Relaxed structures from a DFT study of In on Al's site at the inversion domain boundary of the type IDB* on (10-10) in AlN (P63mc)

They can include metastable forms and reference structures, such as a clean host or a free molecule. Learned potentials proposed many of the starting structures, and made any amorphous part.

A guest at one site (Al167InN168), relaxed in r2SCAN:
336
Lattice="9.3213 0 0 0 9.9579 0 0 0 37.7299" pbc="T T T"
N 3.125 3.047 0.843
N 9.303 3.047 0.843
Al 3.119 4.935 0.847
Al 9.308 4.935 0.847
Al 3.123 9.918 0.81
Al 9.305 9.918 0.81
N 6.214 3.036 0.855
Al 6.214 4.938 0.858
N 0.003 8.014 0.855
N 3.103 8.014 0.855
N 6.214 8.02 0.859
Al 6.214 9.919 0.856
N 1.553 0.615 1.562
Al 1.553 2.487 1.719
N 1.553 5.483 1.74
Al 1.553 7.373 1.731
N 4.656 0.543 1.759
N 7.772 0.543 1.759
Al 4.662 2.448 1.755
Al 7.766 2.448 1.755
N 4.662 5.533 1.758
N 7.766 5.533 1.758
Al 4.659 7.431 1.757
Al 7.769 7.431 1.757
N 4.675 3.048 3.545
N 7.753 3.048 3.545
N 1.553 3.012 3.554
Al 1.553 4.934 3.557
Al 4.673 4.936 3.552
Al 7.755 4.936 3.552
N 1.553 7.805 3.553
N 4.656 8.012 3.557
N 7.772 8.012 3.557
In 1.553 9.921 3.553
Al 4.689 9.918 3.566
Al 7.739 9.918 3.566
N 6.214 0.548 4.466
Al 6.214 2.443 4.451
Al 3.135 2.485 4.47
Al 9.293 2.485 4.47
N 3.121 5.482 4.467
N 6.214 5.532 4.459
N 9.307 5.482 4.467
Al 3.126 7.369 4.462
Al 6.214 7.426 4.453
Al 9.302 7.369 4.462
N 3.263 0.616 4.557
N 9.165 0.616 4.557
N 3.11 8.021 6.245
N 6.214 8.027 6.249
N 9.318 8.021 6.245
N 6.214 3.042 6.252
N 3.109 3.053 6.275
N 9.318 3.053 6.274
Al 3.11 4.932 6.278
Al 6.214 4.935 6.261
Al 9.318 4.932 6.278
Al 3.134 9.915 6.3
Al 6.214 9.918 6.272
Al 9.293 9.915 6.3
N 1.553 0.533 7.132
Al 1.553 2.457 7.127
Al 4.664 2.456 7.134
Al 7.763 2.456 7.134
N 1.553 5.527 7.128
N 4.665 5.523 7.131
N 7.763 5.523 7.131
Al 1.553 7.445 7.118
Al 4.664 7.441 7.124
Al 7.764 7.441 7.124
N 4.677 0.536 7.166
N 7.751 0.536 7.166
Al 1.553 0.641 9.016
Al 4.667 0.646 9.033
Al 7.761 0.646 9.033
N 1.553 2.559 9.007
N 4.662 2.567 9.015
N 7.765 2.567 9.015
Al 1.553 5.626 9.009
Al 4.661 5.622 9.012
Al 7.766 5.622 9.012
N 1.553 7.547 9
N 4.661 7.543 9.004
N 7.767 7.543 9.004
N 0 0.058 9.886
N 3.106 0.058 9.886
N 6.214 0.056 9.9
Al 0.001 3.148 9.871
Al 3.106 3.148 9.871
Al 6.214 3.15 9.877
N 0.001 5.038 9.878
N 3.105 5.038 9.878
N 6.214 5.039 9.882
Al -0.001 8.126 9.869
Al 3.107 8.126 9.869
Al 6.214 8.125 9.873
Al 0.001 0.658 11.68
Al 3.106 0.658 11.68
Al 6.214 0.658 11.688
N 0 2.555 11.672
N 3.106 2.555 11.672
N 6.214 2.556 11.676
Al 0 5.637 11.674
Al 3.106 5.637 11.674
Al 6.214 5.637 11.677
N 0 7.533 11.669
N 3.107 7.533 11.669
N 6.214 7.533 11.672
N 1.553 0.064 12.569
N 4.658 0.065 12.571
N 7.769 0.065 12.571
Al 1.553 3.143 12.565
Al 4.659 3.144 12.566
Al 7.768 3.144 12.566
N 1.553 5.044 12.565
N 4.659 5.044 12.566
N 7.768 5.044 12.566
Al 1.553 8.122 12.564
Al 4.66 8.122 12.565
Al 7.768 8.122 12.565
Al 1.553 0.655 14.362
Al 4.659 0.655 14.363
Al 7.768 0.655 14.363
N 1.553 2.554 14.36
N 4.66 2.554 14.361
N 7.768 2.554 14.361
Al 1.553 5.634 14.359
Al 4.66 5.634 14.359
Al 7.768 5.634 14.359
N 1.553 7.533 14.358
N 4.66 7.533 14.359
N 7.768 7.533 14.359
N 0 0.064 15.256
N 3.106 0.064 15.256
N 6.214 0.064 15.255
Al 0 3.144 15.255
Al 3.106 3.144 15.255
Al 6.214 3.144 15.254
N 0 5.044 15.254
N 3.106 5.044 15.254
N 6.214 5.044 15.253
Al 0 8.123 15.254
Al 3.106 8.123 15.254
Al 6.214 8.123 15.254
Al 0 0.654 17.048
Al 3.106 0.654 17.048
Al 6.214 0.654 17.048
N 0 2.554 17.047
N 3.107 2.554 17.047
N 6.214 2.554 17.047
Al 0 5.633 17.047
Al 3.107 5.633 17.047
Al 6.214 5.633 17.046
N 0 7.533 17.047
N 3.107 7.533 17.047
N 6.214 7.533 17.047
N 1.553 0.064 17.943
N 4.66 0.064 17.942
N 7.767 0.064 17.942
Al 1.553 3.144 17.942
Al 4.66 3.144 17.942
Al 7.767 3.144 17.942
N 1.553 5.043 17.942
N 4.66 5.043 17.941
N 7.767 5.043 17.941
Al 1.553 8.122 17.942
Al 4.66 8.122 17.942
Al 7.767 8.122 17.942
Al 1.553 0.654 19.735
Al 4.66 0.654 19.735
Al 7.767 0.654 19.735
N 1.553 2.553 19.735
N 4.66 2.553 19.734
N 7.767 2.553 19.734
Al 1.553 5.633 19.734
Al 4.66 5.632 19.734
Al 7.767 5.632 19.734
N 1.553 7.532 19.734
N 4.66 7.532 19.734
N 7.767 7.532 19.734
N 0 0.064 20.629
N 3.107 0.064 20.629
N 6.214 0.064 20.629
Al 0 3.143 20.629
Al 3.107 3.143 20.629
Al 6.214 3.143 20.629
N 0 5.043 20.629
N 3.107 5.043 20.629
N 6.214 5.043 20.629
Al 0 8.122 20.628
Al 3.107 8.122 20.628
Al 6.214 8.122 20.628
Al 0 0.652 22.423
Al 3.107 0.652 22.423
Al 6.214 0.652 22.423
N 0 2.553 22.422
N 3.107 2.553 22.422
N 6.214 2.553 22.422
Al 0 5.631 22.423
Al 3.107 5.631 22.423
Al 6.214 5.631 22.423
N 0 7.532 22.422
N 3.107 7.532 22.422
N 6.214 7.532 22.422
N 1.553 0.063 23.316
N 4.66 0.063 23.316
N 7.767 0.063 23.316
Al 1.553 3.145 23.311
Al 4.66 3.145 23.311
Al 7.767 3.145 23.311
N 1.553 5.042 23.316
N 4.66 5.042 23.316
N 7.767 5.042 23.316
Al 1.553 8.124 23.311
Al 4.66 8.124 23.311
Al 7.767 8.124 23.311
Al 1.553 0.656 25.115
Al 4.66 0.656 25.116
Al 7.767 0.656 25.116
N 1.553 2.545 25.106
N 4.66 2.545 25.106
N 7.767 2.545 25.106
Al 1.553 5.634 25.116
Al 4.66 5.634 25.116
Al 7.767 5.634 25.116
N 1.553 7.524 25.106
N 4.66 7.524 25.106
N 7.767 7.524 25.106
N 0 0.072 25.977
N 3.107 0.072 25.977
N 6.214 0.072 25.977
Al 0 3.131 25.973
Al 3.107 3.131 25.973
Al 6.214 3.131 25.973
N 0 5.051 25.978
N 3.107 5.051 25.978
N 6.214 5.051 25.978
Al 0 8.11 25.972
Al 3.107 8.11 25.972
Al 6.214 8.11 25.973
N 0 3.032 27.852
N 3.106 3.032 27.852
N 6.214 3.032 27.852
Al 0 4.952 27.857
Al 3.107 4.952 27.857
Al 6.214 4.952 27.857
N 0 8.011 27.852
N 3.107 8.011 27.852
N 6.214 8.011 27.852
Al 0 9.931 27.856
Al 3.106 9.931 27.856
Al 6.214 9.931 27.856
N 1.553 0.559 28.723
N 4.66 0.559 28.722
N 7.768 0.559 28.722
Al 1.553 2.449 28.714
Al 4.66 2.449 28.714
Al 7.768 2.449 28.714
N 1.553 5.538 28.725
N 4.66 5.538 28.724
N 7.768 5.538 28.724
Al 1.553 7.428 28.715
Al 4.66 7.427 28.714
Al 7.768 7.427 28.714
N 1.553 3.041 30.514
N 4.66 3.041 30.513
N 7.768 3.041 30.513
Al 1.553 4.938 30.52
Al 4.66 4.938 30.519
Al 7.768 4.938 30.519
N 1.553 8.02 30.514
N 4.66 8.02 30.513
N 7.768 8.02 30.513
Al 1.553 9.917 30.518
Al 4.66 9.917 30.516
Al 7.768 9.917 30.516
N -0.001 0.551 31.406
N 3.107 0.551 31.406
N 6.214 0.552 31.402
Al 0 2.452 31.407
Al 3.107 2.452 31.407
Al 6.214 2.453 31.405
N 0 5.53 31.41
N 3.107 5.53 31.41
N 6.214 5.53 31.408
Al 0 7.431 31.408
Al 3.107 7.431 31.408
Al 6.214 7.431 31.406
N 0 3.041 33.202
N 3.107 3.041 33.202
N 6.214 3.042 33.198
Al 0 4.94 33.204
Al 3.107 4.94 33.204
Al 6.214 4.94 33.201
N -0.001 8.019 33.203
N 3.107 8.019 33.203
N 6.214 8.019 33.2
Al 3.108 9.919 33.199
Al 6.214 9.918 33.192
Al 9.32 9.919 33.199
N 1.553 0.552 34.09
N 4.665 0.551 34.087
N 7.763 0.551 34.087
Al 1.553 2.451 34.097
Al 4.662 2.451 34.095
Al 7.766 2.451 34.095
N 1.553 5.529 34.1
N 4.661 5.53 34.098
N 7.766 5.53 34.098
Al 1.553 7.43 34.098
Al 4.662 7.429 34.097
Al 7.766 7.429 34.097
N 1.553 3.039 35.893
N 4.664 3.042 35.887
N 7.764 3.042 35.887
Al 1.553 4.939 35.894
Al 4.663 4.94 35.891
Al 7.765 4.94 35.891
N 1.553 8.02 35.892
N 4.664 8.017 35.891
N 7.764 8.017 35.891
Al 1.553 9.921 35.882
Al 4.67 9.917 35.876
Al 7.758 9.917 35.876
N 3.122 0.55 36.756
N 6.214 0.55 36.789
N 9.306 0.55 36.756
Al 3.113 2.449 36.782
Al 9.315 2.449 36.782
Al 6.214 2.451 36.789
N 3.109 5.531 36.786
N 6.214 5.529 36.794
N 9.319 5.531 36.786
Al 3.108 7.429 36.785
Al 6.214 7.428 36.793
Al 9.319 7.429 36.785

A guest at one site (Al167InN168), relaxed in r2SCAN:
336
Lattice="9.3213 0 0 0 9.9579 0 0 0 37.7299" pbc="T T T"
N -0.001 3.013 0.863
N 3.121 3.05 0.855
N 6.199 3.05 0.855
Al -0.001 4.934 0.865
Al 3.119 4.937 0.861
Al 6.201 4.937 0.861
N -0.001 7.806 0.863
N 3.102 8.014 0.867
N 6.218 8.014 0.867
In -0.001 9.921 0.86
Al 3.135 9.918 0.874
Al 6.184 9.918 0.874
N 4.66 0.55 1.775
Al 4.66 2.447 1.764
Al 1.581 2.489 1.784
Al 7.739 2.488 1.784
N 1.567 5.484 1.776
N 4.66 5.535 1.769
N 7.753 5.484 1.776
Al 1.572 7.374 1.777
Al 4.66 7.431 1.769
Al 7.748 7.374 1.777
N 1.709 0.617 1.865
N 7.611 0.617 1.865
N 1.555 3.048 3.585
N 4.66 3.038 3.563
N 7.765 3.048 3.585
Al 1.556 4.937 3.581
Al 4.66 4.941 3.565
Al 7.764 4.937 3.581
N 1.556 8.015 3.559
N 4.66 8.022 3.564
N 7.764 8.015 3.559
Al 1.581 9.921 3.604
Al 4.66 9.925 3.576
Al 7.739 9.921 3.604
N -0.001 0.545 4.465
N 3.122 0.551 4.499
N 6.198 0.551 4.499
Al -0.001 2.446 4.462
Al 3.11 2.446 4.468
Al 6.21 2.446 4.468
N -0.001 5.534 4.465
N 3.111 5.532 4.468
N 6.209 5.532 4.468
Al -0.001 7.429 4.455
Al 3.11 7.427 4.461
Al 6.21 7.427 4.461
N -0.001 3.047 6.259
N 3.109 3.049 6.263
N 6.211 3.049 6.263
Al -0.001 4.937 6.266
Al 3.108 4.938 6.269
Al 6.212 4.938 6.269
N -0.001 8.027 6.253
N 3.107 8.025 6.258
N 6.213 8.025 6.258
Al -0.001 9.917 6.271
Al 3.112 9.915 6.286
Al 6.207 9.915 6.286
N 1.552 0.541 7.136
N 7.768 0.541 7.136
Al 1.553 2.463 7.127
Al 4.66 2.462 7.133
Al 7.766 2.463 7.127
N 1.552 5.521 7.129
N 4.66 5.521 7.134
N 7.767 5.521 7.129
Al 1.552 7.441 7.124
Al 4.66 7.439 7.128
Al 7.768 7.441 7.124
N 4.66 0.541 7.151
Al 1.552 0.642 9.014
Al 4.66 0.644 9.024
Al 7.768 0.642 9.014
N 1.553 2.562 9.007
N 4.66 2.564 9.012
N 7.767 2.562 9.007
Al 1.553 5.621 9.01
Al 4.66 5.62 9.013
Al 7.767 5.621 9.01
N 1.553 7.541 9.003
N 4.66 7.541 9.007
N 7.767 7.541 9.003
N -0.001 0.056 9.881
N 3.105 0.056 9.883
N 6.215 0.056 9.883
Al -0.001 3.146 9.869
Al 3.105 3.147 9.871
Al 6.214 3.147 9.871
N -0.001 5.035 9.878
N 3.105 5.036 9.879
N 6.214 5.036 9.879
Al -0.001 8.124 9.868
Al 3.106 8.124 9.869
Al 6.214 8.124 9.869
Al -0.001 0.656 11.675
Al 3.105 0.656 11.677
Al 6.214 0.656 11.677
N -0.001 2.553 11.669
N 3.106 2.553 11.67
N 6.214 2.553 11.67
Al -0.001 5.635 11.673
Al 3.106 5.635 11.674
Al 6.214 5.635 11.674
N -0.001 7.532 11.668
N 3.106 7.532 11.668
N 6.214 7.532 11.668
N 1.552 0.063 12.565
N 4.66 0.063 12.565
N 7.768 0.063 12.565
Al 1.552 3.142 12.563
Al 4.66 3.142 12.563
Al 7.767 3.142 12.563
N 1.552 5.042 12.563
N 4.66 5.042 12.563
N 7.767 5.042 12.563
Al 1.553 8.12 12.562
Al 4.66 8.12 12.562
Al 7.767 8.12 12.562
Al 1.553 0.653 14.358
Al 4.66 0.653 14.358
Al 7.767 0.653 14.358
N 1.553 2.553 14.357
N 4.66 2.553 14.357
N 7.767 2.553 14.357
Al 1.553 5.632 14.357
Al 4.66 5.632 14.357
Al 7.767 5.632 14.357
N 1.553 7.532 14.356
N 4.66 7.532 14.356
N 7.767 7.532 14.356
N -0.001 0.063 15.252
N 3.106 0.063 15.251
N 6.214 0.063 15.251
Al -0.001 3.143 15.252
Al 3.106 3.142 15.251
Al 6.214 3.142 15.251
N -0.001 5.042 15.251
N 3.106 5.042 15.251
N 6.214 5.042 15.251
Al -0.001 8.121 15.251
Al 3.106 8.121 15.251
Al 6.214 8.121 15.251
Al -0.001 0.653 17.044
Al 3.106 0.653 17.044
Al 6.214 0.653 17.044
N -0.001 2.553 17.044
N 3.106 2.553 17.044
N 6.214 2.553 17.044
Al -0.001 5.632 17.044
Al 3.106 5.632 17.043
Al 6.214 5.632 17.043
N -0.001 7.531 17.044
N 3.106 7.531 17.044
N 6.214 7.531 17.044
N 1.553 0.063 17.939
N 4.66 0.063 17.939
N 7.767 0.063 17.939
Al 1.553 3.143 17.939
Al 4.66 3.142 17.939
Al 7.767 3.143 17.939
N 1.553 5.042 17.938
N 4.66 5.042 17.938
N 7.767 5.042 17.938
Al 1.553 8.121 17.939
Al 4.66 8.121 17.938
Al 7.767 8.121 17.939
Al 1.553 0.653 19.731
Al 4.66 0.653 19.731
Al 7.767 0.653 19.731
N 1.553 2.552 19.731
N 4.66 2.552 19.731
N 7.767 2.552 19.731
Al 1.553 5.632 19.731
Al 4.66 5.632 19.731
Al 7.767 5.632 19.731
N 1.553 7.531 19.731
N 4.66 7.531 19.731
N 7.767 7.531 19.731
N -0.001 0.063 20.625
N 3.106 0.063 20.626
N 6.214 0.063 20.626
Al -0.001 3.143 20.625
Al 3.107 3.143 20.625
Al 6.214 3.143 20.625
N -0.001 5.042 20.626
N 3.106 5.042 20.626
N 6.214 5.042 20.626
Al -0.001 8.122 20.625
Al 3.106 8.121 20.625
Al 6.214 8.121 20.625
Al -0.001 0.651 22.419
Al 3.106 0.651 22.42
Al 6.214 0.651 22.42
N -0.001 2.552 22.418
N 3.106 2.552 22.419
N 6.214 2.552 22.419
Al -0.001 5.63 22.42
Al 3.106 5.63 22.42
Al 6.214 5.63 22.42
N -0.001 7.531 22.418
N 3.106 7.531 22.418
N 6.214 7.531 22.418
N 1.553 0.063 23.313
N 4.66 0.063 23.313
N 7.767 0.063 23.313
Al 1.553 3.145 23.308
Al 4.66 3.145 23.308
Al 7.767 3.145 23.308
N 1.553 5.042 23.313
N 4.66 5.042 23.313
N 7.767 5.042 23.313
Al 1.553 8.124 23.308
Al 4.66 8.124 23.308
Al 7.767 8.124 23.308
Al 1.553 0.655 25.112
Al 4.66 0.655 25.112
Al 7.767 0.655 25.112
N 1.553 2.545 25.103
N 4.66 2.545 25.103
N 7.767 2.545 25.103
Al 1.553 5.634 25.113
Al 4.66 5.634 25.113
Al 7.767 5.634 25.113
N 1.553 7.524 25.103
N 4.66 7.524 25.103
N 7.767 7.524 25.103
N -0.001 0.072 25.974
N 3.106 0.071 25.973
N 6.214 0.071 25.973
Al -0.001 3.131 25.97
Al 3.106 3.131 25.969
Al 6.214 3.131 25.969
N -0.001 5.051 25.976
N 3.106 5.051 25.975
N 6.214 5.051 25.975
Al -0.001 8.109 25.97
Al 3.106 8.109 25.969
Al 6.214 8.109 25.969
N -0.001 3.033 27.849
N 3.106 3.033 27.848
N 6.214 3.033 27.848
N -0.001 8.011 27.849
N 3.106 8.011 27.848
N 6.214 8.011 27.848
Al -0.001 4.953 27.855
Al 3.106 4.953 27.854
Al 6.214 4.953 27.854
Al -0.001 9.932 27.853
Al 3.106 9.932 27.851
Al 6.214 9.932 27.851
N 1.553 0.559 28.719
N 4.66 0.56 28.714
N 7.767 0.559 28.719
Al 1.553 2.449 28.712
Al 4.66 2.449 28.709
Al 7.767 2.449 28.712
N 1.553 5.538 28.723
N 4.66 5.538 28.72
N 7.767 5.538 28.723
Al 1.553 7.428 28.712
Al 4.66 7.427 28.71
Al 7.767 7.428 28.712
N 1.553 3.042 30.512
N 4.66 3.043 30.508
N 7.767 3.042 30.512
Al 1.553 4.938 30.518
Al 4.66 4.938 30.515
Al 7.767 4.938 30.518
N 1.553 8.02 30.512
N 4.66 8.019 30.509
N 7.767 8.02 30.512
Al 1.554 9.918 30.513
Al 4.66 9.916 30.506
Al 7.766 9.918 30.513
N -0.001 0.553 31.4
N 3.111 0.552 31.397
N 6.209 0.552 31.397
Al -0.001 2.453 31.405
Al 3.108 2.454 31.403
Al 6.212 2.454 31.403
N -0.001 5.531 31.409
N 3.107 5.531 31.407
N 6.213 5.531 31.407
Al -0.001 7.432 31.406
Al 3.108 7.431 31.405
Al 6.212 7.431 31.405
N -0.001 3.04 33.203
N 3.11 3.043 33.197
N 6.21 3.043 33.197
Al -0.001 4.94 33.204
Al 3.109 4.941 33.201
Al 6.211 4.941 33.201
N -0.001 8.021 33.201
N 3.11 8.019 33.2
N 6.21 8.019 33.2
Al -0.001 9.922 33.192
Al 3.116 9.918 33.186
Al 6.204 9.918 33.186
N 1.568 0.551 34.065
N 4.66 0.551 34.098
N 7.752 0.551 34.065
Al 1.559 2.45 34.091
Al 4.66 2.453 34.098
Al 7.761 2.45 34.091
N 1.555 5.533 34.096
N 4.66 5.53 34.103
N 7.765 5.533 34.096
Al 1.554 7.431 34.094
Al 4.66 7.43 34.102
Al 7.766 7.431 34.094
Al 1.569 9.919 35.849
Al 7.751 9.919 35.849
N 1.571 3.049 35.882
N 4.66 3.038 35.894
N 7.749 3.049 35.882
Al 1.565 4.936 35.886
Al 4.66 4.94 35.897
Al 7.754 4.936 35.886
N 1.549 8.015 35.895
N 4.66 8.022 35.898
N 7.77 8.015 35.895
Al 4.66 9.921 35.895
N -0.001 0.617 36.601
N 3.102 0.545 36.798
N 6.218 0.545 36.798
Al 3.108 2.45 36.795
Al 6.212 2.45 36.795
Al -0.001 2.489 36.759
N -0.001 5.485 36.779
N 3.108 5.534 36.797
N 6.212 5.534 36.797
Al -0.001 7.375 36.772
Al 3.105 7.432 36.797
Al 6.215 7.432 36.797

A guest at one site (Al167InN168), relaxed in r2SCAN:
336
Lattice="9.3213 0 0 0 9.9579 0 0 0 37.7299" pbc="T T T"
N 0 3.04 0.862
N 3.107 3.04 0.862
N 6.214 3.04 0.862
Al 0 4.94 0.862
Al 3.107 4.94 0.862
Al 6.214 4.94 0.862
N 0 8.019 0.862
N 3.107 8.019 0.862
N 6.214 8.019 0.862
Al 0 9.919 0.861
Al 3.107 9.919 0.862
Al 6.214 9.919 0.862
N 1.553 0.551 1.756
N 4.661 0.551 1.756
N 7.768 0.551 1.756
Al 1.553 2.45 1.756
Al 4.661 2.45 1.756
Al 7.768 2.45 1.756
N 1.553 5.529 1.756
N 4.661 5.529 1.757
N 7.768 5.529 1.756
Al 1.553 7.429 1.756
Al 4.661 7.429 1.756
Al 7.768 7.429 1.756
N 1.553 3.04 3.549
N 4.661 3.04 3.549
N 7.768 3.04 3.549
N 1.553 8.019 3.549
N 4.661 8.019 3.549
N 7.768 8.019 3.549
Al 1.553 9.92 3.55
Al 4.661 9.92 3.55
Al 7.768 9.92 3.55
Al 1.553 4.941 3.551
Al 4.661 4.941 3.551
Al 7.768 4.941 3.551
N 0 0.55 4.443
N 3.107 0.551 4.442
N 6.215 0.551 4.442
Al 0 2.447 4.439
Al 3.107 2.447 4.438
Al 6.215 2.447 4.438
N 0 5.529 4.445
N 3.107 5.53 4.444
N 6.214 5.53 4.444
Al 0 7.426 4.439
Al 3.107 7.426 4.439
Al 6.214 7.426 4.439
N 0 3.048 6.234
N 3.106 3.048 6.233
N 6.215 3.048 6.233
Al 0 4.937 6.244
Al 3.107 4.937 6.243
Al 6.215 4.937 6.243
N 0 8.026 6.234
N 3.107 8.026 6.234
N 6.215 8.026 6.234
Al 0 9.916 6.243
Al 3.107 9.916 6.241
Al 6.215 9.916 6.241
N 1.554 0.542 7.104
N 4.661 0.544 7.099
N 7.768 0.542 7.104
Al 1.554 2.462 7.101
Al 4.661 2.464 7.098
Al 7.768 2.462 7.101
N 1.554 5.52 7.107
N 4.661 5.519 7.105
N 7.768 5.52 7.107
Al 1.554 7.44 7.102
Al 4.661 7.439 7.099
Al 7.768 7.44 7.102
Al 1.554 0.639 8.982
Al 4.661 0.64 8.975
Al 7.767 0.639 8.982
N 1.554 2.559 8.981
N 4.661 2.56 8.977
N 7.767 2.559 8.981
Al 1.554 5.618 8.987
Al 4.661 5.618 8.984
Al 7.768 5.618 8.987
N 1.554 7.538 8.981
N 4.661 7.537 8.977
N 7.768 7.538 8.981
N 0 0.053 9.846
N 3.112 0.053 9.843
N 6.21 0.053 9.843
Al 0 3.143 9.844
Al 3.108 3.144 9.842
Al 6.213 3.144 9.842
Al 0 8.121 9.844
Al 3.109 8.121 9.841
Al 6.212 8.121 9.841
N 0 5.033 9.855
N 3.108 5.032 9.853
N 6.213 5.032 9.853
Al 0 0.651 11.64
Al 3.117 0.655 11.634
Al 6.205 0.655 11.634
N 0 2.549 11.644
N 3.111 2.552 11.643
N 6.211 2.552 11.643
Al 3.109 5.631 11.649
Al 6.212 5.631 11.649
N 0 7.531 11.646
N 3.111 7.527 11.64
N 6.21 7.527 11.64
Al 0 5.633 11.652
N 1.569 0.061 12.508
N 4.661 0.061 12.541
N 7.753 0.061 12.508
Al 1.555 3.138 12.536
Al 4.661 3.139 12.544
Al 7.766 3.138 12.536
N 1.556 5.038 12.539
N 4.661 5.04 12.546
N 7.766 5.038 12.539
Al 1.559 8.119 12.533
Al 4.661 8.116 12.54
Al 7.762 8.119 12.533
Al 4.661 0.65 14.338
Al 1.57 0.651 14.292
Al 7.752 0.651 14.292
N 4.661 2.549 14.342
N 1.55 2.555 14.338
N 7.771 2.555 14.338
Al 1.566 5.634 14.33
Al 4.661 5.631 14.341
Al 7.755 5.634 14.33
N 1.572 7.522 14.326
N 4.661 7.533 14.337
N 7.75 7.522 14.326
N 0 9.953 15.044
N 3.103 0.068 15.241
N 6.218 0.068 15.241
Al 3.106 3.138 15.24
Al 6.215 3.138 15.24
Al 0 3.195 15.215
N 3.109 5.036 15.24
N 6.212 5.036 15.24
N 0 5.086 15.222
Al 0 8.081 15.202
Al 3.109 8.12 15.238
Al 6.213 8.12 15.238
In 0 0.649 17.032
Al 3.136 0.652 17.047
Al 6.185 0.652 17.047
N 3.103 2.556 17.04
N 6.218 2.556 17.04
N 0 2.764 17.036
Al 0 5.636 17.038
Al 3.119 5.634 17.034
Al 6.202 5.634 17.034
N 3.121 7.521 17.028
N 6.2 7.521 17.028
N 0 7.557 17.036
N 4.661 0.063 17.948
Al 4.661 3.139 17.942
N 4.661 5.036 17.943
N 1.568 5.086 17.949
N 7.754 5.086 17.949
Al 4.661 8.123 17.938
Al 1.573 3.196 17.951
Al 7.748 3.196 17.951
Al 1.582 8.082 17.957
Al 7.74 8.082 17.957
N 1.71 9.953 18.038
N 7.611 9.953 18.038
Al 4.661 0.646 19.747
N 4.661 2.548 19.737
N 1.557 2.555 19.733
N 7.765 2.555 19.733
Al 4.661 5.63 19.737
N 4.661 7.532 19.736
Al 1.582 0.65 19.775
Al 7.74 0.65 19.775
Al 1.557 5.634 19.753
Al 7.764 5.634 19.753
N 1.556 7.522 19.758
N 7.766 7.522 19.758
N 0 0.067 20.638
Al 0 3.138 20.633
Al 3.111 3.14 20.639
Al 6.21 3.14 20.639
N 0 5.036 20.638
N 3.111 5.038 20.641
N 6.21 5.038 20.641
Al 0 8.122 20.64
Al 3.111 8.121 20.645
Al 6.21 8.121 20.645
N 3.123 0.061 20.671
N 6.198 0.061 20.671
Al 0 0.649 22.438
N 0 2.55 22.429
N 3.108 2.552 22.435
N 6.213 2.552 22.435
Al 0 5.629 22.433
Al 3.109 5.628 22.436
Al 6.212 5.628 22.436
N 0 7.531 22.435
N 3.11 7.528 22.438
N 6.212 7.528 22.438
Al 3.114 0.651 22.453
Al 6.208 0.651 22.453
N 1.553 0.062 23.334
N 4.661 0.06 23.349
N 7.768 0.062 23.334
Al 1.553 3.144 23.323
Al 4.661 3.145 23.327
Al 7.769 3.144 23.323
N 1.553 5.041 23.328
N 4.661 5.04 23.333
N 7.768 5.041 23.328
Al 1.554 8.122 23.326
Al 4.661 8.122 23.331
Al 7.767 8.122 23.326
Al 1.553 0.654 25.133
Al 4.661 0.655 25.142
Al 7.769 0.654 25.133
N 1.553 2.544 25.119
N 4.661 2.544 25.123
N 7.768 2.544 25.119
Al 1.553 5.633 25.129
Al 4.661 5.633 25.132
Al 7.768 5.633 25.129
N 1.554 7.522 25.121
N 4.661 7.521 25.125
N 7.768 7.522 25.121
N 0 0.071 25.996
N 3.105 0.071 25.998
N 6.216 0.071 25.998
Al 0 3.13 25.987
Al 3.106 3.13 25.988
Al 6.215 3.13 25.988
N 0 5.049 25.992
N 3.106 5.049 25.993
N 6.215 5.049 25.993
Al 0 8.108 25.988
Al 3.106 8.108 25.99
Al 6.215 8.108 25.99
N 0 3.03 27.866
N 3.107 3.03 27.867
N 6.215 3.03 27.867
Al 0 4.951 27.872
Al 3.107 4.951 27.872
Al 6.214 4.951 27.872
N 0 8.009 27.868
N 3.107 8.009 27.869
N 6.214 8.009 27.869
Al 0 9.929 27.874
Al 3.106 9.929 27.876
Al 6.215 9.929 27.876
N 1.553 0.558 28.741
N 4.661 0.557 28.741
N 7.768 0.558 28.741
Al 1.553 2.447 28.73
Al 4.661 2.447 28.73
Al 7.768 2.447 28.73
N 1.553 5.536 28.74
N 4.661 5.536 28.739
N 7.768 5.536 28.74
Al 1.553 7.425 28.731
Al 4.661 7.425 28.731
Al 7.768 7.425 28.731
N 1.553 3.039 30.529
N 4.661 3.039 30.529
N 7.768 3.039 30.529
Al 1.553 4.936 30.534
Al 4.661 4.936 30.534
Al 7.768 4.936 30.534
N 1.553 8.018 30.53
N 4.661 8.018 30.53
N 7.768 8.018 30.53
Al 1.553 9.915 30.536
Al 4.661 9.915 30.535
Al 7.768 9.915 30.536
N 0 0.55 31.425
N 3.107 0.55 31.425
N 6.214 0.55 31.425
Al 0 2.451 31.423
Al 3.107 2.451 31.423
Al 6.214 2.451 31.423
N 0 5.529 31.424
N 3.107 5.529 31.424
N 6.214 5.529 31.424
Al 0 7.43 31.423
Al 3.107 7.43 31.423
Al 6.214 7.43 31.423
N 0 3.04 33.217
N 3.107 3.04 33.217
N 6.214 3.04 33.217
Al 0 4.939 33.217
Al 3.107 4.939 33.217
Al 6.214 4.939 33.217
N 0 8.019 33.217
N 3.107 8.019 33.217
N 6.214 8.019 33.217
Al 0 9.918 33.218
Al 3.107 9.918 33.218
Al 6.214 9.918 33.218
N 1.554 0.55 34.112
N 4.661 0.55 34.112
N 7.768 0.55 34.112
Al 1.554 2.45 34.112
Al 4.661 2.45 34.111
Al 7.768 2.45 34.112
N 1.554 5.529 34.112
N 4.661 5.529 34.111
N 7.768 5.529 34.112
Al 1.554 7.429 34.112
Al 4.661 7.429 34.112
Al 7.768 7.429 34.112
N 1.554 3.04 35.904
N 4.661 3.04 35.904
N 7.768 3.04 35.904
Al 1.554 4.939 35.904
Al 4.661 4.939 35.904
Al 7.768 4.939 35.904
N 1.554 8.019 35.904
N 4.661 8.019 35.904
N 7.768 8.019 35.904
Al 1.554 9.918 35.904
Al 4.661 9.918 35.904
Al 7.768 9.918 35.904
N 0 0.55 36.799
N 3.107 0.55 36.799
N 6.214 0.55 36.799
Al 0 2.45 36.799
Al 3.107 2.45 36.799
Al 6.214 2.45 36.799
N 0 5.529 36.799
N 3.107 5.529 36.799
N 6.214 5.529 36.799
Al 0 7.429 36.799
Al 3.107 7.429 36.799
Al 6.214 7.429 36.799
